Relaxed point defects in TeZnGeO6 (P-31c)

Each is one defect in a periodic cell, named by the atoms that it adds and removes. Nearby atoms may have rearranged, and its site needn't be the most stable one. Unless it was free, the lattice is the bulk crystal's, which may come from another functional.

One O vacancy (Ge8O47Te8Zn8, charge +2), loosely relaxed in r2SCAN:
71
Lattice="-9.8504 0 0 -4.9252 -8.5307 0 -4.9252 0 8.5851" pbc="T T T"
Te -4.936 -0.013 0.005
O -5.844 -7.198 1.014
O -10.59 -1.42 1.044
O -8.251 -8.432 1.076
O -10.79 -7.198 1.092
O -12.98 -5.764 1.105
O -8.085 -5.723 1.05
O -5.764 -4.167 1.066
O -10.682 -4.147 1.059
O -8.257 -2.873 1.084
O -3.351 -2.92 1.058
O -5.676 -1.442 1.11
Zn -9.783 -5.662 2.092
Zn -4.907 -5.693 2.097
Ge -4.906 -2.861 2.148
Ge -9.827 -2.849 2.14
Ge -7.399 -7.114 2.159
Zn -2.478 -1.429 2.154
Ge -12.158 -6.948 2.34
Zn -7.31 -1.47 2.317
O -13.843 -7.321 2.978
O -9.107 -1.414 3.132
O -16.377 -8.433 3.202
O -8.957 -7.182 3.232
O -6.64 -5.737 3.21
O -13.88 -4.172 3.212
O -8.975 -4.171 3.211
O -11.389 -2.877 3.23
O -4.199 -1.452 3.236
O -11.457 -8.405 3.269
O -11.47 -5.621 3.31
O -6.44 -2.955 3.266
Te -7.38 -4.301 4.293
Te -12.301 -4.194 4.326
Te -9.863 -0.017 4.275
Te -4.885 -0.006 4.319
O -15.468 -7.079 5.324
O -13.23 -5.606 5.301
O -8.147 -2.831 5.319
O -8.25 -0.101 5.306
O -10.55 -7.097 5.404
O -8.285 -5.633 5.371
O -5.776 -4.378 5.365
O -10.694 -4.33 5.387
O -13.052 -2.772 5.383
O -10.736 -1.33 5.375
O -5.814 -1.333 5.39
O -3.29 -0.091 5.391
Zn -17.218 -7.099 6.443
Zn -12.359 -7.064 6.36
Ge -14.774 -5.682 6.44
Ge -9.857 -5.674 6.438
Zn -14.794 -2.853 6.443
Ge -7.453 -1.462 6.368
Zn -9.864 -2.858 6.478
Ge -12.301 -1.402 6.457
O -6.725 -0.09 7.448
O -14.083 -7.089 7.516
O -16.336 -5.618 7.523
O -11.426 -5.61 7.499
O -13.912 -4.358 7.506
O -8.998 -4.398 7.541
O -11.603 -2.789 7.53
O -6.69 -2.803 7.494
O -8.997 -1.354 7.502
O -9.138 -7.136 7.571
O -13.91 -1.322 7.573
O -11.539 -0.092 7.596
Te -5.175 -0.022 8.425
Te -17.225 -4.27 8.579
Te -12.303 -4.25 8.583

One O vacancy (Ge8O47Te8Zn8, charge +1, atomic moments summing to 0.8 μB), loosely relaxed in r2SCAN:
71
Lattice="-9.8504 0 0 -4.9252 -8.5307 0 -4.9252 0 8.5851" pbc="T T T"
Te -4.941 -0.012 0.014
O -5.902 -7.129 1.03
O -8.266 -8.423 1.079
O -10.797 -7.196 1.089
O -12.997 -5.779 1.093
O -8.112 -5.693 1.059
O -10.696 -4.181 1.066
O -5.774 -4.156 1.067
O -8.271 -2.861 1.071
O -3.36 -2.932 1.065
O -10.653 -1.515 1.061
O -5.679 -1.446 1.105
Zn -9.79 -5.658 2.112
Zn -4.926 -5.695 2.09
Ge -9.858 -2.844 2.129
Ge -7.395 -7.096 2.152
Ge -4.907 -2.865 2.151
Zn -2.483 -1.423 2.155
Ge -12.174 -6.961 2.326
Zn -7.328 -1.47 2.295
O -13.849 -7.313 2.995
O -9.112 -1.41 3.141
O -16.365 -8.427 3.205
O -11.465 -8.414 3.249
O -8.958 -7.178 3.227
O -6.657 -5.713 3.222
O -13.89 -4.189 3.212
O -8.983 -4.143 3.213
O -11.407 -2.898 3.239
O -4.201 -1.452 3.23
O -11.485 -5.634 3.298
O -6.445 -2.943 3.258
Te -7.384 -4.277 4.294
Te -12.305 -4.214 4.326
Te -9.854 -0.017 4.282
Te -4.893 -0.002 4.318
O -15.472 -7.081 5.332
O -13.215 -5.629 5.316
O -8.124 -2.803 5.334
O -8.241 -0.09 5.336
O -10.574 -7.088 5.365
O -8.285 -5.606 5.359
O -5.769 -4.375 5.362
O -10.689 -4.34 5.382
O -13.045 -2.796 5.37
O -10.734 -1.332 5.383
O -5.825 -1.339 5.36
O -3.276 -0.093 5.353
Zn -17.233 -7.098 6.433
Zn -12.327 -7.093 6.44
Ge -14.768 -5.685 6.438
Ge -9.856 -5.679 6.439
Zn -14.799 -2.854 6.431
Ge -7.41 -1.434 6.419
Zn -9.843 -2.85 6.464
Ge -12.316 -1.418 6.455
O -14.082 -7.089 7.523
O -9.137 -7.075 7.484
O -16.335 -5.621 7.513
O -11.434 -5.591 7.499
O -13.916 -4.361 7.502
O -8.996 -4.379 7.536
O -11.583 -2.801 7.519
O -6.689 -2.827 7.497
O -13.9 -1.381 7.472
O -8.975 -1.343 7.515
O -6.594 -0.107 7.499
O -11.536 -0.097 7.591
Te -5.021 -0.018 8.539
Te -17.23 -4.278 8.582
Te -12.311 -4.243 8.584

One Zn vacancy (Ge8O48Te8Zn7, charge -2), loosely relaxed in r2SCAN:
71
Lattice="-9.8504 0 0 -4.9252 -8.5307 0 -4.9252 0 8.5851" pbc="T T T"
Te -4.938 -8.509 0.018
Te -12.325 -4.29 0.02
Te -7.361 -4.261 0.018
Te -4.921 -0.001 0.034
O -5.793 -7.185 1.035
O -13.049 -5.692 1.035
O -5.787 -4.187 1.035
O -13.17 -8.423 1.074
O -8.223 -8.399 1.076
O -10.778 -7.195 1.078
O -8.096 -5.708 1.074
O -10.69 -4.172 1.078
O -8.281 -2.903 1.073
O -3.357 -2.931 1.074
O -10.581 -1.455 1.075
O -5.622 -1.474 1.075
Ge -12.443 -7.031 2.148
Ge -7.253 -7.03 2.149
Ge -4.924 -2.997 2.149
Ge -9.849 -2.843 2.148
Zn -7.348 -1.402 2.147
Zn -2.498 -1.402 2.147
Zn -9.848 -5.734 2.15
O -16.379 -8.423 3.223
O -11.474 -8.401 3.222
O -8.92 -7.195 3.221
O -11.601 -5.707 3.221
O -9.008 -4.172 3.219
O -11.417 -2.904 3.224
O -6.49 -2.93 3.224
O -9.116 -1.455 3.221
O -4.226 -1.475 3.219
O -13.903 -7.185 3.263
O -6.649 -5.69 3.263
O -13.912 -4.187 3.263
Te -14.76 -8.51 4.276
Te -12.337 -4.261 4.28
Te -7.373 -4.291 4.277
Te -4.926 -0.002 4.262
O -10.708 -4.364 5.35
O -15.492 -7.092 5.39
O -10.569 -7.082 5.354
O -13.197 -5.61 5.386
O -8.293 -5.613 5.37
O -5.777 -4.355 5.39
O -13.029 -2.804 5.377
O -8.101 -2.827 5.354
O -10.738 -1.332 5.356
O -5.818 -1.35 5.359
O -8.233 -0.117 5.376
O -3.311 -0.105 5.355
Zn -17.236 -7.109 6.438
Zn -12.312 -7.12 6.44
Ge -14.766 -5.686 6.439
Ge -9.855 -5.687 6.444
Zn -9.853 -2.839 6.426
Ge -12.311 -1.41 6.441
Ge -7.386 -1.436 6.44
Zn -14.769 -2.839 6.457
O -14.052 -7.081 7.529
O -9.128 -7.092 7.493
O -16.328 -5.613 7.512
O -11.424 -5.609 7.496
O -13.914 -4.362 7.532
O -8.995 -4.355 7.493
O -11.593 -2.803 7.506
O -6.67 -2.825 7.529
O -13.884 -1.332 7.525
O -8.954 -1.349 7.523
O -11.461 -0.104 7.526
O -6.539 -0.117 7.505

One Te vacancy (Ge8O48Te7Zn8, charge -6), loosely relaxed in r2SCAN:
71
Lattice="-9.8504 0 0 -4.9252 -8.5307 0 -4.9252 0 8.5851" pbc="T T T"
Te -2.462 -4.264 0
Te -4.924 0.001 0
O -13.027 -8.394 1.135
O -8.29 -8.42 1.068
O -10.664 -7.148 1.076
O -5.951 -7.08 1.111
O -12.99 -5.672 1.074
O -8.185 -5.647 1.082
O -10.706 -4.264 1.071
O -5.773 -4.136 1.077
O -8.261 -2.964 1.07
O -3.364 -2.935 1.089
O -10.631 -1.609 1.126
O -5.622 -1.462 1.078
Zn -4.919 -5.786 1.974
Zn -7.465 -1.379 2.022
Zn -2.396 -1.371 2.041
Ge -12.305 -7.175 2.106
Ge -7.357 -7.062 2.103
Ge -9.904 -2.824 2.1
Zn -9.848 -5.684 2.244
Ge -4.91 -2.842 2.163
O -11.372 -8.453 3.234
O -8.903 -7.168 3.225
O -11.615 -5.771 3.221
O -6.67 -5.607 3.227
O -13.965 -4.232 3.201
O -9.015 -4.1 3.229
O -11.461 -3.019 3.242
O -6.502 -2.855 3.198
O -4.136 -1.468 3.205
O -16.421 -8.421 3.279
O -13.892 -7.142 3.28
O -9.14 -1.469 3.289
Te -14.801 -8.515 4.253
Te -12.338 -4.322 4.294
Te -7.36 -4.207 4.29
Te -4.896 -0.014 4.33
O -10.558 -7.06 5.295
O -8.237 -5.509 5.342
O -5.806 -1.387 5.304
O -8.327 -0.076 5.35
O -3.277 -0.107 5.304
O -15.562 -7.06 5.378
O -13.196 -5.674 5.386
O -10.683 -4.428 5.354
O -5.733 -4.296 5.383
O -13.028 -2.922 5.358
O -8.083 -2.758 5.363
O -10.795 -1.36 5.359
Zn -9.85 -2.845 6.34
Ge -14.788 -5.686 6.421
Zn -17.302 -7.157 6.542
Ge -9.795 -5.704 6.484
Ge -12.341 -1.467 6.481
Ge -7.394 -1.354 6.478
Zn -12.233 -7.149 6.562
Zn -14.779 -2.743 6.611
O -6.671 -0.135 7.448
O -14.076 -7.067 7.506
O -9.067 -6.919 7.457
O -16.335 -5.593 7.495
O -11.437 -5.564 7.513
O -13.925 -4.392 7.507
O -8.992 -4.266 7.513
O -11.513 -2.882 7.502
O -6.708 -2.857 7.51
O -13.747 -1.447 7.472
O -9.035 -1.381 7.508
O -11.408 -0.108 7.516
Te -12.311 -4.265 8.584

One Te vacancy (Ge8O48Te7Zn8, charge -5, atomic moments summing to 0.8 μB), loosely relaxed in r2SCAN:
71
Lattice="-9.8504 0 0 -4.9252 -8.5307 0 -4.9252 0 8.5851" pbc="T T T"
Te -7.386 -4.264 -0.001
Te -2.461 -4.264 -0.001
O -13.042 -8.389 1.136
O -8.282 -8.418 1.064
O -10.674 -7.154 1.077
O -5.946 -7.1 1.117
O -12.995 -5.682 1.063
O -8.173 -5.654 1.081
O -10.705 -4.244 1.071
O -5.774 -4.139 1.076
O -8.269 -2.954 1.059
O -3.363 -2.933 1.086
O -10.616 -1.592 1.128
O -5.624 -1.46 1.078
Zn -4.923 -5.775 1.98
Zn -7.457 -1.379 2.025
Zn -2.402 -1.378 2.045
Ge -12.302 -7.166 2.117
Ge -7.368 -7.064 2.12
Ge -9.896 -2.831 2.115
Zn -9.849 -5.682 2.231
Ge -4.912 -2.843 2.164
O -11.382 -8.45 3.239
O -8.914 -7.171 3.228
O -11.612 -5.762 3.221
O -6.669 -5.618 3.229
O -13.96 -4.227 3.202
O -9.009 -4.109 3.229
O -11.457 -3.008 3.243
O -6.503 -2.86 3.2
O -4.142 -1.465 3.208
O -16.419 -8.421 3.27
O -13.893 -7.145 3.268
O -9.143 -1.463 3.274
Te -14.799 -8.513 4.258
Te -12.338 -4.316 4.292
Te -7.359 -4.212 4.291
Te -4.899 -0.017 4.325
O -10.555 -7.066 5.31
O -8.24 -5.52 5.341
O -5.805 -1.383 5.316
O -8.317 -0.079 5.344
O -3.278 -0.108 5.313
O -15.555 -7.063 5.375
O -13.195 -5.669 5.383
O -10.689 -4.42 5.355
O -5.737 -4.301 5.382
O -13.028 -2.91 5.355
O -8.086 -2.766 5.363
O -10.784 -1.358 5.356
Ge -14.786 -5.686 6.419
Zn -9.849 -2.847 6.352
Zn -17.295 -7.151 6.538
Ge -9.803 -5.698 6.468
Ge -12.33 -1.464 6.464
Ge -7.396 -1.363 6.467
Zn -12.241 -7.149 6.559
Zn -14.775 -2.752 6.604
O -6.657 -0.139 7.449
O -14.074 -7.068 7.505
O -9.083 -6.942 7.458
O -16.335 -5.595 7.497
O -11.429 -5.574 7.524
O -13.924 -4.389 7.507
O -8.993 -4.285 7.513
O -11.525 -2.874 7.503
O -6.703 -2.846 7.521
O -13.753 -1.426 7.468
O -9.025 -1.376 7.507
O -11.416 -0.111 7.52
Te -14.774 -8.53 8.584

One Ge vacancy (Ge7O48Te8Zn8, charge -4), loosely relaxed in r2SCAN:
71
Lattice="-9.8504 0 0 -4.9252 -8.5307 0 -4.9252 0 8.5851" pbc="T T T"
Te -9.82 -8.527 0.007
Te -7.389 -4.275 0.037
Te -2.474 -4.251 0.022
Te -0.014 -0.008 0.011
O -10.725 -7.288 0.944
O -13.273 -8.383 0.964
O -12.944 -5.646 0.965
O -8.186 -8.431 1.066
O -5.838 -7.157 1.077
O -8.159 -5.698 1.085
O -10.674 -4.159 1.081
O -5.765 -4.21 1.072
O -8.242 -2.892 1.083
O -3.381 -2.876 1.068
O -10.596 -1.489 1.058
O -5.653 -1.469 1.076
Ge -7.387 -7.056 2.146
Zn -10.203 -5.895 2.145
Ge -9.801 -2.866 2.146
Ge -4.973 -2.865 2.147
Zn -2.461 -1.422 2.147
Zn -7.387 -1.008 2.148
Zn -14.422 -5.889 2.151
O -16.438 -8.431 3.227
O -8.935 -7.157 3.217
O -6.614 -5.696 3.205
O -13.952 -4.157 3.214
O -9.01 -4.212 3.221
O -11.393 -2.876 3.227
O -6.533 -2.889 3.211
O -9.121 -1.469 3.216
O -4.177 -1.487 3.235
O -11.35 -8.38 3.326
O -13.898 -7.289 3.347
O -11.684 -5.646 3.326
Te -14.804 -8.527 4.285
Te -7.384 -4.274 4.255
Te -12.301 -4.25 4.274
Te -4.911 -0.008 4.283
O -5.776 -4.366 5.343
O -10.759 -1.36 5.347
O -15.564 -7.103 5.428
O -10.53 -7.054 5.38
O -13.239 -5.567 5.388
O -8.261 -5.605 5.364
O -10.695 -4.315 5.411
O -13.029 -2.815 5.356
O -8.094 -2.829 5.357
O -5.791 -1.383 5.41
O -8.248 -0.16 5.388
O -3.309 -0.092 5.368
Zn -12.296 -7.105 6.301
Ge -14.774 -5.71 6.439
Ge -9.85 -5.654 6.439
Zn -14.775 -2.889 6.439
Zn -9.85 -2.812 6.438
Ge -7.369 -1.431 6.425
Ge -12.331 -1.432 6.453
Zn -17.254 -7.105 6.576
O -13.986 -7.103 7.449
O -9.169 -7.054 7.498
O -16.311 -5.567 7.489
O -11.439 -5.606 7.513
O -13.924 -4.366 7.535
O -9.004 -4.315 7.466
O -11.605 -2.827 7.521
O -6.671 -2.816 7.524
O -13.909 -1.382 7.467
O -8.94 -1.36 7.531
O -11.451 -0.16 7.489
O -6.54 -0.093 7.51

One Ge vacancy (Ge7O48Te8Zn8, charge -3, atomic moments summing to 0.9 μB), loosely relaxed in r2SCAN:
71
Lattice="-9.8504 0 0 -4.9252 -8.5307 0 -4.9252 0 8.5851" pbc="T T T"
Te -7.39 -4.274 0.032
Te -2.461 -4.237 0.014
Te -4.893 -0.002 0.007
Te -0.032 -0.007 0.009
O -13.282 -8.369 0.994
O -10.73 -7.3 0.974
O -12.931 -5.646 1.003
O -8.19 -8.433 1.067
O -5.841 -7.155 1.073
O -8.159 -5.699 1.083
O -10.672 -4.158 1.076
O -5.765 -4.213 1.076
O -8.242 -2.891 1.08
O -3.378 -2.885 1.068
O -10.594 -1.483 1.062
O -5.655 -1.473 1.074
Ge -7.389 -7.059 2.147
Zn -10.162 -5.876 2.138
Ge -9.8 -2.867 2.148
Ge -4.975 -2.865 2.146
Zn -2.462 -1.423 2.146
Zn -7.381 -1.044 2.149
Zn -14.47 -5.866 2.156
O -16.43 -8.433 3.225
O -8.933 -7.157 3.222
O -6.615 -5.697 3.207
O -13.955 -4.158 3.217
O -9.009 -4.214 3.218
O -11.396 -2.881 3.226
O -6.531 -2.89 3.215
O -9.118 -1.472 3.218
O -4.177 -1.486 3.233
O -11.344 -8.373 3.308
O -13.889 -7.308 3.304
O -11.696 -5.642 3.289
Te -7.385 -4.274 4.261
Te -12.313 -4.236 4.278
Te -9.879 -0.008 4.286
Te -4.898 -0.011 4.283
O -15.548 -7.101 5.41
O -10.534 -7.053 5.373
O -13.238 -5.582 5.368
O -8.263 -5.606 5.369
O -5.778 -4.366 5.354
O -10.697 -4.329 5.391
O -13.034 -2.807 5.361
O -8.1 -2.83 5.361
O -10.757 -1.362 5.357
O -5.79 -1.373 5.403
O -8.243 -0.147 5.375
O -3.304 -0.093 5.373
Zn -12.299 -7.103 6.32
Ge -14.774 -5.707 6.438
Ge -9.85 -5.656 6.439
Zn -14.776 -2.878 6.441
Zn -9.85 -2.826 6.439
Ge -7.374 -1.429 6.417
Ge -12.327 -1.429 6.462
Zn -17.25 -7.104 6.554
O -13.998 -7.101 7.459
O -9.162 -7.052 7.509
O -16.314 -5.579 7.503
O -11.437 -5.605 7.508
O -13.92 -4.366 7.522
O -9.002 -4.329 7.486
O -11.601 -2.829 7.518
O -6.667 -2.806 7.52
O -13.907 -1.37 7.484
O -8.942 -1.361 7.523
O -11.46 -0.147 7.502
O -6.548 -0.091 7.506

One interstitial O atom (Ge8O49Te8Zn8, charge -2), loosely relaxed in r2SCAN:
73
Lattice="-9.8504 0 0 -4.9252 -8.5307 0 -4.9252 0 8.5851" pbc="T T T"
Te -14.78 -8.522 0.187
O -6.092 -6.913 0.786
O -10.632 -1.711 0.925
O -12.929 -8.421 0.994
O -8.254 -8.452 1.073
O -10.697 -7.179 1.063
O -13.02 -5.714 1.073
O -8.16 -5.678 1.075
O -10.705 -4.225 1.066
O -5.759 -4.175 1.062
O -8.249 -2.948 1.072
O -3.341 -2.927 1.073
O -5.622 -1.47 1.063
O -15.049 -8.306 2.149
Ge -7.41 -7.106 2.144
Zn -4.923 -5.778 2.136
Zn -9.846 -5.689 2.143
Ge -9.834 -2.89 2.136
Ge -4.901 -2.864 2.145
Zn -7.367 -1.432 2.142
Ge -12.266 -7.103 2.159
Zn -2.402 -1.393 2.165
O -11.429 -8.449 3.227
O -9.022 -7.164 3.221
O -11.533 -5.684 3.22
O -6.661 -5.702 3.212
O -13.91 -4.18 3.22
O -8.977 -4.214 3.223
O -11.412 -2.936 3.221
O -6.465 -2.937 3.222
O -4.196 -1.464 3.228
O -9.029 -1.64 3.271
O -13.65 -6.984 3.407
O -6.915 -8.363 3.476
Te -14.787 -8.522 4.103
Te -12.3 -4.271 4.298
Te -7.372 -4.275 4.294
Te -4.918 -0.007 4.3
O -15.466 -7.076 5.337
O -10.658 -4.373 5.334
O -10.758 -1.337 5.321
O -8.259 -0.135 5.334
O -10.578 -7.089 5.372
O -13.166 -5.567 5.417
O -8.27 -5.628 5.37
O -5.751 -4.358 5.358
O -13.031 -2.816 5.371
O -8.093 -2.846 5.367
O -5.816 -1.37 5.354
O -3.399 -0.101 5.463
Zn -12.311 -7.161 6.436
Zn -17.223 -7.121 6.437
Ge -14.766 -5.696 6.416
Zn -9.856 -2.831 6.374
Ge -12.307 -1.418 6.446
Ge -7.387 -1.418 6.428
Ge -9.84 -5.709 6.458
Zn -14.759 -2.812 6.512
O -11.462 -5.543 7.415
O -14.037 -7.084 7.514
O -16.336 -5.625 7.505
O -13.942 -4.364 7.529
O -9.005 -4.367 7.515
O -6.695 -2.873 7.461
O -11.578 -2.815 7.512
O -8.952 -1.372 7.512
O -11.41 -0.101 7.478
O -6.519 -0.144 7.524
O -9.131 -7.078 7.557
O -13.849 -1.336 7.585
Te -17.236 -4.277 8.58
Te -12.306 -4.277 8.578
Te -9.836 -0.013 8.578

One interstitial Zn atom (Ge8O48Te8Zn9, charge +2), loosely relaxed in r2SCAN:
73
Lattice="-9.8504 0 0 -4.9252 -8.5307 0 -4.9252 0 8.5851" pbc="T T T"
Te -9.842 -0.023 0.01
Zn -9.836 -5.709 0.563
O -8.227 -8.446 1.021
O -13.03 -5.725 1.028
O -8.273 -2.929 1.036
O -13.156 -8.433 1.067
O -10.743 -7.297 1.072
O -5.821 -7.2 1.052
O -8.01 -5.677 1.09
O -5.722 -4.186 1.063
O -10.769 -4.132 1.079
O -3.365 -2.899 1.077
O -10.562 -1.477 1.059
O -5.663 -1.499 1.065
Ge -12.295 -7.12 2.137
Ge -7.388 -7.12 2.136
Zn -4.919 -5.736 2.141
Ge -9.844 -2.868 2.139
Ge -4.918 -2.857 2.136
Zn -7.402 -1.415 2.14
Zn -2.434 -1.416 2.141
O -16.38 -8.431 3.208
O -11.455 -8.444 3.249
O -8.95 -7.303 3.188
O -13.861 -7.199 3.224
O -11.67 -5.676 3.182
O -6.656 -5.727 3.247
O -13.962 -4.187 3.21
O -8.919 -4.135 3.196
O -11.412 -2.928 3.243
O -6.47 -2.901 3.196
O -9.125 -1.476 3.216
O -4.173 -1.503 3.212
Zn -9.843 -5.716 3.735
Te -12.386 -4.232 4.278
Te -7.305 -4.225 4.278
Te -4.913 -0.117 4.297
Te -9.84 -0.021 4.265
O -15.507 -7.104 5.343
O -10.514 -7.072 5.313
O -8.3 -5.594 5.327
O -10.697 -4.447 5.298
O -8.071 -2.818 5.341
O -10.753 -1.354 5.33
O -13.195 -5.622 5.353
O -5.735 -4.342 5.367
O -13.067 -2.838 5.398
O -5.807 -1.411 5.372
O -8.244 -0.099 5.377
O -3.305 -0.127 5.356
Ge -14.77 -5.717 6.318
Zn -9.844 -2.862 6.279
Zn -17.228 -7.123 6.432
Zn -12.305 -7.119 6.433
Ge -12.305 -1.423 6.428
Ge -7.38 -1.425 6.43
Ge -9.841 -5.717 6.55
Zn -14.769 -2.867 6.574
O -14.093 -7.071 7.546
O -9.1 -7.105 7.518
O -16.311 -5.589 7.53
O -11.415 -5.623 7.51
O -9.024 -4.339 7.49
O -11.542 -2.835 7.462
O -6.689 -2.816 7.519
O -13.858 -1.356 7.524
O -8.956 -1.408 7.484
O -11.455 -0.129 7.5
O -6.511 -0.1 7.481
O -13.912 -4.446 7.568
Te -12.223 -4.227 8.582
Te -7.456 -4.225 8.58
Te -9.847 -0.113 8.562

One interstitial Te atom (Ge8O48Te9Zn8, charge +6), loosely relaxed in r2SCAN:
73
Lattice="-9.8504 0 0 -4.9252 -8.5307 0 -4.9252 0 8.5851" pbc="T T T"
Te -9.843 -0.022 0.027
Te -9.834 -5.708 0.215
O -8.25 -8.454 0.998
O -13.034 -5.7 1.011
O -8.23 -2.925 1.045
O -13.136 -8.374 1.101
O -10.658 -7.171 1.088
O -5.881 -7.199 1.066
O -8.16 -5.678 1.107
O -10.703 -4.256 1.085
O -5.678 -4.182 1.108
O -3.387 -2.867 1.133
O -10.528 -1.523 1.069
O -5.675 -1.535 1.116
Zn -4.938 -5.757 2.125
Zn -2.416 -1.415 2.124
Ge -7.386 -7.176 2.226
Ge -12.35 -7.083 2.237
Ge -9.784 -2.842 2.183
Zn -7.386 -1.366 2.152
Ge -4.921 -2.861 2.265
O -16.374 -8.49 3.213
O -11.427 -8.403 3.217
O -8.944 -7.317 3.214
O -6.692 -5.708 3.202
O -11.669 -5.643 3.172
O -13.955 -4.214 3.249
O -8.948 -4.151 3.202
O -11.387 -2.935 3.179
O -6.505 -2.894 3.209
O -9.067 -1.489 3.241
O -4.153 -1.496 3.246
O -13.905 -7.174 3.281
Zn -9.857 -5.745 3.766
Te -12.347 -4.187 4.264
Te -7.357 -4.217 4.264
Te -9.838 -0.078 4.256
Te -4.907 -0.117 4.322
O -15.602 -7.177 5.298
O -10.517 -7.067 5.325
O -13.113 -5.625 5.348
O -10.7 -4.46 5.294
O -5.758 -4.294 5.338
O -10.768 -1.363 5.328
O -8.274 -5.581 5.371
O -13.056 -2.866 5.442
O -8.055 -2.816 5.354
O -5.815 -1.415 5.368
O -8.284 -0.076 5.426
O -3.302 -0.123 5.375
Ge -14.779 -5.751 5.881
Zn -9.841 -2.875 6.164
Zn -12.256 -7.129 6.436
Ge -12.311 -1.407 6.422
Ge -7.366 -1.421 6.417
Zn -17.279 -7.148 6.454
Ge -9.86 -5.728 6.556
Zn -14.778 -2.831 6.566
O -14.143 -7.018 7.52
O -16.233 -5.56 7.546
O -9.095 -4.314 7.477
O -11.477 -2.769 7.453
O -8.934 -1.494 7.471
O -11.416 -0.11 7.542
O -6.52 -0.115 7.501
O -9.111 -7.084 7.551
O -11.443 -5.59 7.555
O -13.886 -4.458 7.604
O -6.687 -2.853 7.559
O -13.836 -1.359 7.552
Te -7.605 -4.164 8.584
Te -12.098 -4.109 8.58
Te -9.819 -0.281 8.563

One interstitial Te atom (Ge8O48Te9Zn8, charge +4), loosely relaxed in r2SCAN:
73
Lattice="-9.8504 0 0 -4.9252 -8.5307 0 -4.9252 0 8.5851" pbc="T T T"
Te -9.845 -0.024 0.002
Te -9.838 -5.721 0.576
O -8.273 -8.445 1.008
O -10.848 -7.456 1.01
O -13.012 -5.687 1.012
O -7.834 -5.689 1.024
O -10.83 -3.963 1.012
O -8.245 -2.952 1.027
O -13.187 -8.432 1.094
O -5.816 -7.217 1.062
O -5.642 -4.179 1.078
O -3.403 -2.833 1.104
O -5.694 -1.571 1.09
O -10.553 -1.458 1.072
Zn -4.911 -5.742 2.113
Zn -7.4 -1.411 2.141
Zn -2.434 -1.398 2.132
Ge -12.352 -7.142 2.185
Ge -7.343 -7.148 2.179
Ge -4.914 -2.86 2.216
Ge -9.831 -2.809 2.173
O -11.667 -5.671 3.145
O -16.382 -8.449 3.227
O -8.95 -7.29 3.164
O -13.957 -4.202 3.234
O -8.926 -4.152 3.158
O -11.413 -2.917 3.237
O -6.481 -2.909 3.204
O -9.095 -1.467 3.241
O -4.165 -1.492 3.23
O -11.463 -8.439 3.26
O -13.887 -7.175 3.262
O -6.646 -5.725 3.253
Zn -9.853 -5.722 3.758
Te -12.37 -4.22 4.27
Te -7.319 -4.229 4.271
Te -4.914 -0.11 4.304
Te -9.844 -0.029 4.275
O -10.509 -7.066 5.311
O -10.688 -4.46 5.262
O -8.07 -2.81 5.31
O -10.768 -1.356 5.306
O -15.528 -7.124 5.363
O -13.16 -5.623 5.366
O -8.267 -5.598 5.356
O -5.754 -4.322 5.389
O -13.078 -2.876 5.435
O -5.808 -1.406 5.366
O -8.276 -0.062 5.423
O -3.309 -0.12 5.354
Ge -14.766 -5.713 6.176
Zn -9.844 -2.87 6.166
Ge -12.324 -1.427 6.397
Ge -7.373 -1.411 6.398
Zn -17.232 -7.149 6.457
Zn -12.279 -7.11 6.452
Ge -9.822 -5.732 6.537
Zn -14.786 -2.851 6.597
O -11.494 -2.81 7.429
O -9.083 -7.095 7.53
O -11.388 -5.597 7.488
O -9.055 -4.311 7.455
O -6.717 -2.799 7.497
O -8.957 -1.466 7.452
O -13.853 -1.37 7.531
O -11.452 -0.165 7.479
O -6.526 -0.094 7.484
O -14.165 -7.014 7.636
O -16.217 -5.555 7.636
O -13.916 -4.519 7.658
Te -12.089 -4.163 8.573
Te -7.565 -4.131 8.577
Te -9.868 -0.269 8.555

One interstitial Te atom (Ge8O48Te9Zn8, charge +5, atomic moments summing to 0.9 μB), loosely relaxed in r2SCAN:
73
Lattice="-9.8504 0 0 -4.9252 -8.5307 0 -4.9252 0 8.5851" pbc="T T T"
Te -9.842 -0.022 0.025
Te -9.845 -5.708 0.231
O -8.247 -8.461 1.018
O -13.043 -5.697 1.031
O -8.235 -2.923 1.044
O -13.136 -8.383 1.098
O -10.679 -7.175 1.092
O -5.873 -7.195 1.066
O -8.155 -5.688 1.1
O -10.695 -4.234 1.084
O -5.666 -4.185 1.111
O -3.391 -2.853 1.136
O -10.534 -1.516 1.072
O -5.682 -1.544 1.12
Zn -4.936 -5.759 2.135
Zn -2.416 -1.414 2.142
Ge -7.385 -7.179 2.213
Ge -12.349 -7.083 2.229
Ge -9.785 -2.837 2.183
Zn -7.39 -1.368 2.154
Ge -4.919 -2.86 2.263
O -16.372 -8.481 3.216
O -11.43 -8.406 3.217
O -8.943 -7.311 3.215
O -6.692 -5.71 3.196
O -11.659 -5.644 3.169
O -13.954 -4.21 3.248
O -8.945 -4.15 3.2
O -11.387 -2.933 3.186
O -6.503 -2.894 3.206
O -9.071 -1.482 3.243
O -4.154 -1.496 3.248
O -13.898 -7.177 3.275
Zn -9.85 -5.741 3.77
Te -12.346 -4.192 4.266
Te -7.348 -4.222 4.266
Te -9.837 -0.065 4.263
Te -4.91 -0.115 4.322
O -15.58 -7.156 5.303
O -10.519 -7.069 5.327
O -13.111 -5.634 5.333
O -10.696 -4.46 5.293
O -5.755 -4.297 5.343
O -8.055 -2.817 5.347
O -10.771 -1.359 5.323
O -8.275 -5.586 5.372
O -13.057 -2.868 5.445
O -5.815 -1.415 5.367
O -8.28 -0.076 5.432
O -3.305 -0.12 5.375
Ge -14.761 -5.734 5.938
Zn -9.842 -2.872 6.148
Zn -17.265 -7.143 6.444
Zn -12.26 -7.13 6.435
Ge -12.314 -1.405 6.422
Ge -7.364 -1.425 6.418
Ge -9.858 -5.733 6.555
Zn -14.782 -2.831 6.564
O -11.469 -2.766 7.445
O -9.102 -7.086 7.546
O -14.147 -7.015 7.53
O -11.44 -5.602 7.541
O -9.108 -4.309 7.47
O -6.688 -2.844 7.547
O -8.934 -1.51 7.463
O -13.841 -1.366 7.548
O -11.426 -0.115 7.526
O -6.524 -0.112 7.499
O -16.246 -5.567 7.558
O -13.913 -4.482 7.579
Te -7.617 -4.159 8.58
Te -12.086 -4.109 8.576
Te -9.82 -0.295 8.558
